Relaxed point defects in Sc6AsSe5 (C2/m)

Each is one defect in a periodic cell, named by the atoms that it adds and removes. Nearby atoms may have rearranged, and its site needn't be the most stable one. Unless it was free, the lattice is the bulk crystal's, which may come from another functional.

One Se vacancy (As4Sc24Se19), relaxed in r2SCAN:
47
Lattice="5.5724 -5.806 -6.3329 5.5724 5.806 -6.3329 -8.9124 0 25.3188" pbc="T T T"
Sc 7.83 -1.888 -7.86
Sc 7.83 1.888 -7.86
Se 5.573 -1.922 -6.311
As 8.892 0 -6.325
Se 5.573 1.922 -6.311
Sc 6.753 0 -4.794
Se 4.458 -3.818 -3.168
Se 4.458 3.818 -3.168
Sc 5.604 -1.883 -1.558
Sc 5.604 1.883 -1.558
Sc 2.164 0 -1.542
Se 3.343 -1.922 -0.025
As 0.025 0 -0.011
As 6.676 0 -0.031
Se 3.343 1.922 -0.025
Sc 1.087 -1.888 1.524
Sc 4.538 0 1.494
Sc 1.087 1.888 1.524
Se 2.228 -3.843 3.168
Se 2.23 0 3.165
Se 2.228 3.843 3.168
Sc 3.396 -1.871 4.801
Sc -0.117 0 4.786
Sc 3.396 1.871 4.801
Se 1.105 -1.936 6.311
Se 1.105 1.936 6.311
Sc -1.174 -1.9 7.848
Sc 2.321 0 7.845
Sc -1.174 1.9 7.848
Se 0.002 -3.847 9.491
Se 0.002 0 9.491
Se 0.002 3.847 9.491
Sc 1.178 -1.9 11.135
Sc -2.317 0 11.137
Sc 1.178 1.9 11.135
Se -1.101 -1.936 12.672
Se -1.101 1.936 12.672
Sc -3.392 -1.871 14.181
Sc 0.121 0 14.196
Sc -3.392 1.871 14.181
Se -2.224 -3.843 15.815
Se -2.226 0 15.818
Se -2.224 3.843 15.815
Sc -4.534 0 17.488
As -6.672 0 19.014
Sc -5.6 -1.883 20.541
Sc -5.6 1.883 20.541
